Relaxed crystal structures

AgHgGaS3 (Cm), relaxed in r2SCAN:
{"group": "Cm", "cell": {"a": 13.332, "b": 3.892, "c": 5.909, "beta": 115.8}, "sites": [["Ag", "2a", 0, 0, 0], ["Hg", "2a", 0.3304, 0, 0.3194], ["Ga", "2a", 0.6551, 0, 0.6599], ["S", "2a", 0.1594, 0, 0.4366], ["S", "2a", 0.5018, 0, 0.7248], ["S", "2a", 0.8137, 0, 0.0249]]}

AgCd2GaS4 (P2), relaxed in r2SCAN:
{"group": "P2", "cell": {"a": 5.896, "b": 11.33, "c": 5.61, "beta": 90.17}, "sites": [["Ag", "1a", 0, 0, 0], ["Ag", "1a", 0, 0.489, 0], ["Ga", "1d", 0.5, 0.0001, 0.5], ["Ga", "1c", 0.5, 0.24, 0], ["Cd", "1b", 0, 0.2414, 0.5], ["Cd", "1d", 0.5, 0.4965, 0.5], ["Cd", "1c", 0.5, 0.7512, 0], ["Cd", "1b", 0, 0.7501, 0.5], ["S", "2e", 0.2835, 0.1197, 0.2483], ["S", "2e", 0.2681, 0.3539, 0.7713], ["S", "2e", 0.2463, 0.6226, 0.2468], ["S", "2e", 0.2661, 0.89, 0.7287]]}
